Relaxed structures from a DFT study of atomic O adsorbed on hydroxylated hexagonal La2O3(0001), with 10.0 OH per nm²

They can include metastable forms and reference structures, such as a clean host or a free molecule. Learned potentials proposed many of the starting structures, and made any amorphous part.

A slab (H12La36O61), relaxed in r2SCAN+rVV10 with the first 45 atoms held:
109
Lattice="11.7859 0 0 -5.893 10.2069 0 0 0 29" pbc="T T F"
O 1.963 1.134 5
O 5.891 1.134 5
O 9.82 1.134 5
O -0.001 4.536 5
O 3.927 4.536 5
O 7.856 4.536 5
O -1.966 7.938 5
O 1.963 7.938 5
O 5.891 7.938 5
La -0.001 2.267 5.603
La 3.928 2.267 5.603
La 7.856 2.267 5.603
La -1.965 5.67 5.603
La 1.963 5.67 5.603
La 5.892 5.67 5.603
La -3.93 9.072 5.603
La -0.001 9.072 5.603
La 3.928 9.072 5.603
O 3.926 0 7.106
O 7.855 0 7.106
O 11.784 0 7.106
O 1.962 3.402 7.106
O 5.891 3.402 7.106
O 9.82 3.402 7.106
O -0.002 6.805 7.106
O 3.926 6.805 7.106
O 7.855 6.805 7.106
La 1.96 1.131 8.585
La 5.888 1.131 8.585
La 9.817 1.131 8.585
La -0.005 4.533 8.585
La 3.924 4.533 8.585
La 7.853 4.533 8.585
La -1.969 7.936 8.585
La 1.96 7.936 8.585
La 5.888 7.936 8.585
O -0.004 2.265 9.241
O 3.924 2.265 9.241
O 7.853 2.265 9.241
O -1.968 5.668 9.241
O 1.96 5.668 9.241
O 5.889 5.668 9.241
O -3.933 9.07 9.241
O -0.004 9.07 9.241
O 3.924 9.07 9.241
O 5.902 1.041 11.021
O 1.922 1.166 10.996
O 9.847 1.171 10.983
O 5.877 7.959 10.976
O 3.984 4.562 11.11
O -1.935 7.886 11.132
O 0.002 4.595 11.157
O 7.799 4.552 11.177
O 1.937 7.889 11.157
La -0.026 2.249 11.731
La 3.908 2.205 11.677
La 7.859 2.178 11.689
La -2.021 5.633 11.741
La -3.984 9.112 11.74
La 0 9.054 11.668
La 2.035 5.61 11.761
La 5.878 5.803 11.751
La 3.974 9.132 11.763
O 0.081 0.006 13.171
O 5.876 2.747 13.231
O 2.463 3.175 13.27
O 9.419 3.19 13.254
O -4.12 7.194 13.316
O 4.088 7.267 13.315
O 3.537 0.06 13.43
O 8.197 0.206 13.405
H 5.873 3.627 13.692
O 0.015 8.693 14.001
O -0.306 2.8 14.116
O -1.73 5.884 14.147
O 1.724 5.798 14.169
O 5.837 5.144 14.269
La 1.742 1.311 14.652
La 5.892 0.759 14.809
La 8.074 4.689 14.808
La 5.879 7.651 14.839
La 3.633 4.497 14.874
La 2.119 8.016 14.874
La -2.122 8.097 14.858
La 9.759 1.358 14.961
La -0.039 4.868 15.38
O 4.088 2.177 15.7
O 7.454 2.471 15.666
O 4.301 9.282 15.729
O -4.136 9.32 15.805
O 3.881 6.513 16.241
O 1.789 3.522 16.331
O 7.84 6.534 16.263
O -0.019 1.204 16.414
O -1.98 3.711 16.396
O 0.128 7.033 16.37
O 1.704 9.95 16.387
H 3.905 2.17 16.645
H 7.587 2.256 16.596
H 3.955 9.305 16.63
H -4.58 9.613 16.61
O -1.134 9.596 16.575
H -0.124 7.793 16.91
H 1.592 3.055 17.148
H 1.058 9.791 17.086
H -1.859 9.98 17.074
H 3.789 6.59 17.195
H -3.866 6.78 17.186
H 9.674 3.559 17.335

A slab (H12La36O61, net moment 2 μB), relaxed in r2SCAN+rVV10 with the first 45 atoms held:
109
Lattice="11.7859 0 0 -5.893 10.2069 0 0 0 29" pbc="T T F"
O 1.963 1.134 5
O 5.891 1.134 5
O 9.82 1.134 5
O -0.001 4.536 5
O 3.927 4.536 5
O 7.856 4.536 5
O -1.966 7.938 5
O 1.963 7.938 5
O 5.891 7.938 5
La -0.001 2.267 5.603
La 3.928 2.267 5.603
La 7.856 2.267 5.603
La -1.965 5.67 5.603
La 1.963 5.67 5.603
La 5.892 5.67 5.603
La -3.93 9.072 5.603
La -0.001 9.072 5.603
La 3.928 9.072 5.603
O 3.926 0 7.106
O 7.855 0 7.106
O 11.784 0 7.106
O 1.962 3.402 7.106
O 5.891 3.402 7.106
O 9.82 3.402 7.106
O -0.002 6.805 7.106
O 3.926 6.805 7.106
O 7.855 6.805 7.106
La 1.96 1.131 8.585
La 5.888 1.131 8.585
La 9.817 1.131 8.585
La -0.005 4.533 8.585
La 3.924 4.533 8.585
La 7.853 4.533 8.585
La -1.969 7.936 8.585
La 1.96 7.936 8.585
La 5.888 7.936 8.585
O -0.004 2.265 9.241
O 3.924 2.265 9.241
O 7.853 2.265 9.241
O -1.968 5.668 9.241
O 1.96 5.668 9.241
O 5.889 5.668 9.241
O -3.933 9.07 9.241
O -0.004 9.07 9.241
O 3.924 9.07 9.241
O 5.912 1.05 11.015
O 1.929 1.157 11.005
O 9.855 1.151 10.975
O 5.859 7.966 10.987
O 0.023 4.588 11.127
O 3.975 4.565 11.099
O -1.941 7.891 11.134
O 7.795 4.561 11.201
O 1.92 7.889 11.169
La 3.921 2.204 11.689
La 7.874 2.175 11.687
La -0.022 2.251 11.717
La -1.994 5.624 11.713
La 5.865 5.804 11.749
La -0.016 9.07 11.671
La 2.034 5.605 11.779
La -3.988 9.104 11.753
La 3.954 9.129 11.769
O 9.503 3.199 13.147
O -5.824 10.185 13.231
O 5.947 2.755 13.266
O 2.511 3.187 13.274
O 7.629 7.15 13.317
O 4.004 7.282 13.342
O 3.542 0.068 13.399
O 8.196 0.275 13.432
H 5.827 3.643 13.701
O 0.04 8.77 14.011
O -0.22 2.812 14.073
O -1.708 5.903 14.099
O 1.612 5.773 14.213
O 5.751 5.163 14.253
La 8.044 4.746 14.645
La 1.78 1.315 14.657
La 5.975 0.799 14.865
La 9.854 1.395 14.934
La 3.575 4.513 14.935
La 5.836 7.683 14.851
La 2.086 7.998 14.893
La -2.072 8.099 14.855
La -0.126 4.808 15.43
O 4.119 2.195 15.724
O 7.63 2.531 15.753
O -4.121 9.301 15.754
O 4.256 9.306 15.786
O -2.111 3.705 16.171
O 7.83 6.556 16.218
O 3.855 6.545 16.26
O 0.006 7.042 16.335
O 0.076 1.394 16.432
O 1.807 3.579 16.362
O 1.682 9.894 16.444
H 3.721 9.352 16.591
O -1.15 9.636 16.575
H 3.877 2.241 16.655
H 7.758 2.439 16.704
H -4.098 9.094 16.694
H 0.014 0.539 16.869
H 1.351 2.928 16.919
H -0.184 7.741 16.972
H -1.818 10.136 17.05
H 7.958 6.354 17.149
H 1.001 9.736 17.111
H 3.786 6.656 17.212

A slab (H12La36O61), relaxed in r2SCAN+rVV10 with the first 45 atoms held:
109
Lattice="11.7859 0 0 -5.893 10.2069 0 0 0 29" pbc="T T F"
O 1.963 1.134 5
O 5.891 1.134 5
O 9.82 1.134 5
O -0.001 4.536 5
O 3.927 4.536 5
O 7.856 4.536 5
O -1.966 7.938 5
O 1.963 7.938 5
O 5.891 7.938 5
La -0.001 2.267 5.603
La 3.928 2.267 5.603
La 7.856 2.267 5.603
La -1.965 5.67 5.603
La 1.963 5.67 5.603
La 5.892 5.67 5.603
La -3.93 9.072 5.603
La -0.001 9.072 5.603
La 3.928 9.072 5.603
O 3.926 0 7.106
O 7.855 0 7.106
O 11.784 0 7.106
O 1.962 3.402 7.106
O 5.891 3.402 7.106
O 9.82 3.402 7.106
O -0.002 6.805 7.106
O 3.926 6.805 7.106
O 7.855 6.805 7.106
La 1.96 1.131 8.585
La 5.888 1.131 8.585
La 9.817 1.131 8.585
La -0.005 4.533 8.585
La 3.924 4.533 8.585
La 7.853 4.533 8.585
La -1.969 7.936 8.585
La 1.96 7.936 8.585
La 5.888 7.936 8.585
O -0.004 2.265 9.241
O 3.924 2.265 9.241
O 7.853 2.265 9.241
O -1.968 5.668 9.241
O 1.96 5.668 9.241
O 5.889 5.668 9.241
O -3.933 9.07 9.241
O -0.004 9.07 9.241
O 3.924 9.07 9.241
O 5.954 1.042 11.048
O 1.95 1.11 11.01
O 9.885 1.204 11.039
O -1.994 7.923 10.984
O 5.877 7.974 11.046
O 3.926 4.58 11.133
O 7.761 4.566 11.073
O 1.945 7.932 11.091
O 0.038 4.518 11.176
La 0.05 2.24 11.744
La 3.95 2.2 11.685
La 7.898 2.26 11.719
La -2.033 5.642 11.709
La 5.853 5.759 11.695
La -0.058 9.001 11.675
La -3.9 9.056 11.699
La 3.91 9.142 11.736
La 1.961 5.701 11.825
O -0.442 6.691 13.148
O 3.762 0.031 13.331
O 5.917 2.78 13.276
O -5.663 10.005 13.256
O 8.174 0.481 13.448
O 2.494 2.973 13.372
O 9.516 3.692 13.379
O -3.83 6.988 13.352
O 3.947 7.521 13.407
H 5.793 3.717 13.606
O 0.302 8.663 14.046
O 5.663 5.208 14.077
O -0.132 1.905 14.16
O 1.918 5.594 14.259
La 2.017 1.136 14.728
La 5.984 0.745 14.761
La 5.896 7.654 14.767
La 7.889 4.69 14.852
La -1.863 7.882 14.871
La -0.181 4.584 14.959
La 9.62 1.264 15.096
La 3.645 4.346 15.055
La 2.236 7.784 15.13
O -2.102 5.756 15.632
O 4.175 2.062 15.831
O 7.458 2.506 15.847
O -3.99 9.043 15.757
O 4.525 9.33 15.915
O 1.599 3.308 16.178
O 3.959 6.458 16.309
O 0.342 6.776 16.292
O 1.802 9.97 16.352
O -1.412 3.048 16.544
O 6.769 6.18 16.531
O -1.202 9.649 16.491
H 4.17 1.523 16.635
H -3.752 9.089 16.689
H 7.473 2.366 16.799
H 4.322 9.13 16.834
H 4.71 6.33 16.908
H -0.501 9.21 16.987
H 1.256 3.137 17.06
H -1.897 3.626 17.141
H 7.434 6.508 17.144
H -0.084 6.661 17.145
H 1.619 10.041 17.292

A slab (H12La36O61, net moment 2 μB), relaxed in r2SCAN+rVV10 with the first 45 atoms held:
109
Lattice="11.7859 0 0 -5.893 10.2069 0 0 0 29" pbc="T T F"
O 1.963 1.134 5
O 5.891 1.134 5
O 9.82 1.134 5
O -0.001 4.536 5
O 3.927 4.536 5
O 7.856 4.536 5
O -1.966 7.938 5
O 1.963 7.938 5
O 5.891 7.938 5
La -0.001 2.267 5.603
La 3.928 2.267 5.603
La 7.856 2.267 5.603
La -1.965 5.67 5.603
La 1.963 5.67 5.603
La 5.892 5.67 5.603
La -3.93 9.072 5.603
La -0.001 9.072 5.603
La 3.928 9.072 5.603
O 3.926 0 7.106
O 7.855 0 7.106
O 11.784 0 7.106
O 1.962 3.402 7.106
O 5.891 3.402 7.106
O 9.82 3.402 7.106
O -0.002 6.805 7.106
O 3.926 6.805 7.106
O 7.855 6.805 7.106
La 1.96 1.131 8.585
La 5.888 1.131 8.585
La 9.817 1.131 8.585
La -0.005 4.533 8.585
La 3.924 4.533 8.585
La 7.853 4.533 8.585
La -1.969 7.936 8.585
La 1.96 7.936 8.585
La 5.888 7.936 8.585
O -0.004 2.265 9.241
O 3.924 2.265 9.241
O 7.853 2.265 9.241
O -1.968 5.668 9.241
O 1.96 5.668 9.241
O 5.889 5.668 9.241
O -3.933 9.07 9.241
O -0.004 9.07 9.241
O 3.924 9.07 9.241
O 5.901 1.04 11.021
O 1.922 1.166 10.996
O 9.847 1.171 10.984
O 5.877 7.959 10.976
O 3.984 4.561 11.111
O -1.935 7.886 11.132
O 0.002 4.595 11.158
O 7.799 4.552 11.175
O 1.938 7.888 11.156
La -0.026 2.248 11.731
La 3.908 2.205 11.677
La 7.858 2.178 11.689
La -2.021 5.633 11.741
La -3.984 9.112 11.74
La 0 9.053 11.667
La 2.035 5.611 11.761
La 5.878 5.803 11.751
La 3.975 9.132 11.765
O 0.078 0.008 13.169
O 5.876 2.746 13.231
O 2.463 3.172 13.272
O 9.415 3.189 13.254
O -4.119 7.193 13.314
O 4.088 7.265 13.315
O 3.538 0.061 13.429
O 8.196 0.203 13.406
H 5.873 3.625 13.692
O 0.015 8.691 14
O -0.3 2.8 14.118
O -1.728 5.881 14.148
O 1.722 5.798 14.169
O 5.837 5.144 14.268
La 1.746 1.311 14.654
La 5.894 0.758 14.807
La 8.076 4.685 14.809
La 5.882 7.649 14.841
La 3.634 4.498 14.872
La 2.119 8.015 14.874
La -2.12 8.094 14.858
La 9.764 1.358 14.959
La -0.038 4.868 15.383
O 4.09 2.179 15.699
O 7.457 2.467 15.667
O 4.303 9.282 15.731
O -4.136 9.316 15.801
O 3.88 6.512 16.241
O 1.789 3.519 16.33
O 7.839 6.53 16.264
O -0.019 1.208 16.41
O -1.983 3.715 16.397
O 0.125 7.034 16.371
O 1.701 9.945 16.388
H 3.914 2.169 16.644
H 7.59 2.252 16.596
H 3.952 9.306 16.63
H -4.582 9.609 16.605
O -1.138 9.6 16.572
H -0.123 7.794 16.913
H 1.052 9.79 17.086
H -1.868 9.987 17.063
H 1.602 3.06 17.155
H 3.79 6.587 17.195
H -3.858 6.774 17.188
H 9.679 3.558 17.337

A slab (H12La36O61), relaxed in r2SCAN+rVV10 with the first 45 atoms held:
109
Lattice="11.7859 0 0 -5.893 10.2069 0 0 0 29" pbc="T T F"
O 1.963 1.134 5
O 5.891 1.134 5
O 9.82 1.134 5
O -0.001 4.536 5
O 3.927 4.536 5
O 7.856 4.536 5
O -1.966 7.938 5
O 1.963 7.938 5
O 5.891 7.938 5
La -0.001 2.267 5.603
La 3.928 2.267 5.603
La 7.856 2.267 5.603
La -1.965 5.67 5.603
La 1.963 5.67 5.603
La 5.892 5.67 5.603
La -3.93 9.072 5.603
La -0.001 9.072 5.603
La 3.928 9.072 5.603
O 3.926 0 7.106
O 7.855 0 7.106
O 11.784 0 7.106
O 1.962 3.402 7.106
O 5.891 3.402 7.106
O 9.82 3.402 7.106
O -0.002 6.805 7.106
O 3.926 6.805 7.106
O 7.855 6.805 7.106
La 1.96 1.131 8.585
La 5.888 1.131 8.585
La 9.817 1.131 8.585
La -0.005 4.533 8.585
La 3.924 4.533 8.585
La 7.853 4.533 8.585
La -1.969 7.936 8.585
La 1.96 7.936 8.585
La 5.888 7.936 8.585
O -0.004 2.265 9.241
O 3.924 2.265 9.241
O 7.853 2.265 9.241
O -1.968 5.668 9.241
O 1.96 5.668 9.241
O 5.889 5.668 9.241
O -3.933 9.07 9.241
O -0.004 9.07 9.241
O 3.924 9.07 9.241
O 5.892 7.956 10.946
O 5.9 1.076 11.025
O 1.888 1.175 11.01
O 9.854 1.166 11.008
O 3.967 4.554 11.075
O 7.792 4.553 11.081
O -1.889 7.876 11.107
O 1.941 7.88 11.111
O -0.005 4.58 11.293
La 3.905 2.205 11.7
La 7.857 2.213 11.722
La 5.881 5.789 11.69
La -3.941 9.094 11.727
La 0.026 9.06 11.682
La 3.973 9.113 11.736
La -0.041 2.256 11.803
La -2.094 5.625 11.835
La 2.065 5.62 11.792
O 5.795 2.784 13.227
O 9.346 3.193 13.192
O -3.949 7.269 13.229
O -5.723 9.944 13.221
O 8.133 0.147 13.325
O 2.501 3.137 13.319
O 4.013 7.318 13.253
O 3.595 0.154 13.356
H 5.889 3.716 13.541
O 5.898 5.285 14.031
O 0.01 8.543 13.968
O 1.826 5.654 14.199
O -0.137 2.46 14.253
O -1.854 5.711 14.259
La 1.895 1.228 14.67
La 5.93 7.804 14.705
La 5.987 0.742 14.854
La 9.585 1.322 14.927
La 2.117 7.877 14.883
La -2.01 7.941 14.968
La 3.883 4.443 15.057
La 7.85 4.493 15.131
La -0.02 4.616 15.248
O 7.584 2.247 15.479
O 4.088 2.02 15.745
O 4.489 9.434 15.815
O -4.025 9.373 15.864
O 3.96 6.641 16.138
O 7.752 6.694 16.284
O 0.081 6.833 16.286
O 1.829 3.433 16.374
O -1.848 3.501 16.445
O 1.778 9.708 16.364
H 3.971 9.234 16.605
O -1.04 9.522 16.597
H 3.991 2.079 16.7
O 5.809 4.367 16.67
H -4.081 8.858 16.676
H 4.275 6.482 17.034
H -0.028 7.435 17.03
H -1.77 9.976 17.026
H 5.948 3.526 17.117
H 7.357 6.399 17.113
H 1.106 9.657 17.056
H 1.891 3.308 17.324
H 9.632 3.333 17.34

A slab (H12La36O61, net moment 2 μB), relaxed in r2SCAN+rVV10 with the first 45 atoms held:
109
Lattice="11.7859 0 0 -5.893 10.2069 0 0 0 29" pbc="T T F"
O 1.963 1.134 5
O 5.891 1.134 5
O 9.82 1.134 5
O -0.001 4.536 5
O 3.927 4.536 5
O 7.856 4.536 5
O -1.966 7.938 5
O 1.963 7.938 5
O 5.891 7.938 5
La -0.001 2.267 5.603
La 3.928 2.267 5.603
La 7.856 2.267 5.603
La -1.965 5.67 5.603
La 1.963 5.67 5.603
La 5.892 5.67 5.603
La -3.93 9.072 5.603
La -0.001 9.072 5.603
La 3.928 9.072 5.603
O 3.926 0 7.106
O 7.855 0 7.106
O 11.784 0 7.106
O 1.962 3.402 7.106
O 5.891 3.402 7.106
O 9.82 3.402 7.106
O -0.002 6.805 7.106
O 3.926 6.805 7.106
O 7.855 6.805 7.106
La 1.96 1.131 8.585
La 5.888 1.131 8.585
La 9.817 1.131 8.585
La -0.005 4.533 8.585
La 3.924 4.533 8.585
La 7.853 4.533 8.585
La -1.969 7.936 8.585
La 1.96 7.936 8.585
La 5.888 7.936 8.585
O -0.004 2.265 9.241
O 3.924 2.265 9.241
O 7.853 2.265 9.241
O -1.968 5.668 9.241
O 1.96 5.668 9.241
O 5.889 5.668 9.241
O -3.933 9.07 9.241
O -0.004 9.07 9.241
O 3.924 9.07 9.241
O 5.884 1.078 11.002
O 1.889 1.222 11.049
O 9.845 1.167 10.986
O 5.889 7.948 10.972
O 3.977 4.558 11.058
O -1.897 7.876 11.113
O 1.935 7.873 11.116
O 7.815 4.539 11.167
O 0 4.593 11.246
La 3.917 2.224 11.669
La 7.849 2.187 11.702
La 2.068 5.613 11.744
La 5.894 5.787 11.718
La -3.936 9.103 11.727
La 0.017 9.068 11.66
La 3.956 9.112 11.728
La -0.079 2.271 11.759
La -2.064 5.652 11.851
O 5.787 2.758 13.188
O 9.531 3.105 13.194
O 8.124 0.118 13.284
O 2.485 3.345 13.349
O -3.963 7.267 13.28
O 3.974 7.355 13.325
O -5.7 9.936 13.271
O 3.584 0.221 13.351
H 5.853 3.68 13.542
O -0.007 8.474 13.929
O 5.843 5.22 14.069
O 1.841 5.456 14.208
O -0.212 2.447 14.258
O -1.801 5.676 14.29
La 1.845 1.208 14.646
La 5.942 7.826 14.697
La 5.964 0.711 14.794
La 2.079 7.797 14.809
La 9.545 1.234 14.965
La -2.042 7.889 14.959
La 7.847 4.499 15.125
La 3.951 4.438 15.201
O 7.546 2.24 15.392
La -0.076 4.568 15.371
O 4.093 1.988 15.733
O -3.935 9.405 15.864
O 4.75 9.538 15.989
O 3.921 6.692 16.176
O 1.919 9.709 16.221
O 7.76 6.676 16.28
O 0.151 6.797 16.302
O 1.791 3.297 16.4
O -1.917 3.448 16.498
O -0.925 9.456 16.574
H 3.953 1.972 16.685
O 5.884 4.327 16.739
H -4.153 9.028 16.721
H 4.147 9.237 16.678
H 0.003 7.525 16.921
H 1.321 9.688 16.979
H 6.042 3.457 17.12
H 7.398 6.433 17.14
H 4.115 6.685 17.118
H -1.635 9.872 17.072
H 1.813 3.08 17.337
H 9.508 3.239 17.364
